Relaxed structures from a DFT study of these cases:
- HfCl4 adsorbed on a full inhibitor layer of hexanethiol (bound by HexSH + OH* → C6H13S* + H2O; 4.2 per nm²) on amorphous HfO2 with 6.7 OH per nm²
- the reaction [C6H13S]* + HfCl4 → Cl* + [C6H13S]HfCl3 at a full inhibitor layer of hexanethiol (bound by HexSH + OH* → C6H13S* + H2O; 4.2 per nm²) on amorphous HfO2 with 6.7 OH per nm²
- the reaction O-H* + HfCl4 → O-HfCl3* + HCl at a full inhibitor layer of hexanethiol (bound by HexSH + OH* → C6H13S* + H2O; 4.2 per nm²) on amorphous HfO2 with 6.7 OH per nm²
- HfCl4 adsorbed on a full inhibitor layer of hexanethiol (bound by HexSH + OH* → C6H13S* + H2O; 4.2 per nm²), less one molecule per cell, on amorphous HfO2 with 6.7 OH per nm²
- the reaction O-H* + HfCl4 → O-HfCl3* + HCl at a full inhibitor layer of hexanethiol (bound by HexSH + OH* → C6H13S* + H2O; 4.2 per nm²), less one molecule per cell, on amorphous HfO2 with 6.7 OH per nm²
- the reaction HfCl4 → HfCl3* + Cl* at a full inhibitor layer of hexanethiol (bound by HexSH + OH* → C6H13S* + H2O; 4.2 per nm²), less one molecule per cell, on amorphous HfO2 with 6.7 OH per nm²
- the reaction [C6H13S]* + HfCl4 → Cl* + [C6H13S]HfCl3 at a full inhibitor layer of hexanethiol (bound by HexSH + OH* → C6H13S* + H2O; 4.2 per nm²), less one molecule per cell, on amorphous HfO2 with 6.7 OH per nm²

They can include metastable forms and reference structures, such as a clean host or a free molecule. Learned potentials proposed many of the starting structures, and made any amorphous part.

A slab (C18ClH49Hf28O59S3), relaxed in r2SCAN+rVV10 with the first 49 atoms held:
158
Lattice="11.0452 0 0 -0.3012 10.8186 0 0 0 32.5" pbc="T T F"
H 3.936 6.808 6
O 4.147 7.473 6.655
H 0.503 1.544 7.021
H 2.618 3.776 7.005
O 1.034 0.885 7.479
O 1.971 3.436 7.627
H 6.892 8.544 7.691
O 1.544 9.102 7.869
O 9.528 8.735 8.066
Hf 3.057 7.979 8.209
H 4.377 10.627 8.22
O 2.018 6.307 8.3
O 4.565 9.685 8.312
O 6.901 8.257 8.61
Hf -0.088 9.996 8.559
O 10.165 4.413 8.75
Hf 2.333 1.742 8.914
O 4.261 1.958 8.916
Hf 1.026 4.792 8.981
H 6.879 6.044 8.958
O 9.872 0.572 9.287
O 6.962 5.309 9.578
O 7.571 2.533 9.751
Hf 8.725 8.243 9.782
O 1.72 0.124 9.932
Hf 5.617 9.168 10.042
O 1.548 3.061 10.13
Hf 8.717 4.309 10.109
O 3.958 7.954 10.117
Hf 5.618 2.347 10.356
O 9.403 6.454 10.389
O 10.53 9.066 10.431
O 5.564 0.263 10.567
Hf 8.797 1.012 10.78
O 7.66 9.826 10.836
O 0.983 5.385 10.872
O 5.046 4.194 10.951
O 6.887 7.56 10.973
O 9.74 2.813 11.216
Hf 6.206 5.764 11.69
O 1.466 8.172 11.661
Hf 0.733 10.249 11.7
Hf -0.152 6.857 11.828
Hf 0.517 3.438 11.92
O 7.726 4.499 11.956
O 4.279 2.079 12.061
O 6.846 1.814 12.203
Hf 3.387 7.977 12.179
O 5.192 9.052 12.168
O 9.974 0.189 12.257
O 1.009 1.503 12.36
O 4.18 6.152 12.364
O 10.281 5.033 12.613
O 2.805 10.185 12.594
Hf 5.137 0.315 12.685
Hf 7.376 8.717 12.738
Hf 4.023 3.96 12.795
O 9.398 8.122 12.795
O 2.039 4.134 13.188
O 6.828 6.868 13.396
O 6.661 10.446 13.542
Hf 7.38 3.181 13.594
O 5.772 4.384 13.605
O 0.43 9.899 13.713
O 0.39 6.849 13.911
Hf 10.781 1.073 13.991
O 8.842 1.791 14.273
O -0.029 3.144 14.261
O 3.032 8.062 14.267
O 3.786 2.78 14.54
O 4.421 0.167 14.644
Hf 10.269 5.124 14.596
Hf 10.129 8.609 14.739
Hf 2.228 10.098 14.748
O 8.265 4.742 14.819
O 7.895 8.7 14.917
O 6.455 1.905 15.019
O 1.571 1.173 15.061
Hf 1.924 3.331 15.14
H 4.841 7.356 15.059
Hf 7.899 0.251 15.159
Hf 7.492 6.646 15.27
O 9.585 10.533 15.35
O 3.277 5.222 15.43
Hf 1.871 6.84 15.418
O 9.511 6.831 15.6
O 5.425 6.969 15.737
O 0.909 8.606 15.832
O 0.811 5.028 15.854
Hf 4.652 1.734 15.982
H 6.368 3.642 16.746
O 5.405 3.638 16.784
O 2.908 2.741 16.928
Hf 4.478 5.523 16.94
O 3.008 7.089 17.175
S 3.122 10.472 17.218
S 6.921 0.644 17.44
H 9.531 5.256 17.439
H 1.269 0.654 17.517
H 8.939 3.593 17.527
H 3.084 7.97 17.577
H 2.941 3.153 17.805
S 6.904 6.211 17.785
C 9.147 4.491 18.119
H 7.594 9.365 18.121
C 1.967 0.167 18.202
H 0.808 9.026 18.195
H 5.243 8.941 18.644
C 7.025 10.135 18.648
H -0.051 3.568 18.775
C 7.853 4.989 18.766
H 10.083 10.687 18.783
H 2.324 0.918 18.907
H 0.505 5.891 18.852
C 0.999 9.822 18.919
H 7.177 4.164 19.002
C 10.222 4.234 19.177
Cl 3.688 4.812 19.154
C 5.842 9.511 19.36
H 7.697 10.604 19.369
C 10.863 5.543 19.634
C 10.724 10.249 19.561
H 8.073 5.506 19.702
H 10.09 6.32 19.721
H 1.675 9.416 19.681
H 5.186 10.29 19.76
H 10.197 9.358 19.924
H 9.779 3.709 20.033
H 7.056 7.89 20.067
H 0.667 1.316 20.368
H 4.61 7.301 20.375
H 9.246 1.334 20.545
C 6.325 8.596 20.48
H 1.975 7.048 20.594
C 0.136 0.42 20.709
H 1.32 4.67 20.903
C 0.56 5.456 20.96
C 5.202 7.811 21.144
H 6.859 9.188 21.233
C 9.854 0.85 21.32
C 1.215 6.778 21.331
H 0.476 7.584 21.361
H 0.465 10.789 21.487
H 6.35 6.061 21.598
H 8.993 10.781 21.637
H 10.9 5.155 21.744
H 4.517 8.502 21.651
H 3.958 5.513 22.128
C 5.716 6.775 22.136
H 10.591 2.688 22.199
H 1.7 6.732 22.307
C 10.031 1.798 22.497
C 4.598 6.027 22.848
H 9.072 2.125 22.902
H 6.363 7.267 22.872
H 10.588 1.317 23.305
H 3.971 6.715 23.419
H 4.991 5.282 23.542

A molecule (C6Cl3H13HfS), relaxed in r2SCAN+rVV10:
24
C6Cl3H13HfS
C -0.065 0.118 3.08
C -0.058 -0.826 1.886
C -1.16 -0.5 0.883
C -1.176 -1.418 -0.339
C -0.005 -1.22 -1.305
C -0.12 0.08 -2.084
S 1.296 0.324 -3.245
H 0.72 -0.132 3.795
H -1.022 0.08 3.606
H 0.095 1.15 2.759
H -0.184 -1.86 2.227
H 0.919 -0.779 1.398
H -2.128 -0.572 1.39
H -1.067 0.549 0.577
H -2.114 -1.285 -0.89
H -1.171 -2.458 0.002
H 0.03 -2.044 -2.023
H 0.947 -1.235 -0.769
H -1.028 0.119 -2.688
H -0.21 0.925 -1.377
Hf 1.751 2.283 -2.005
Cl -0.035 3.758 -2.161
Cl 2.146 1.724 0.216
Cl 3.637 3.22 -2.935
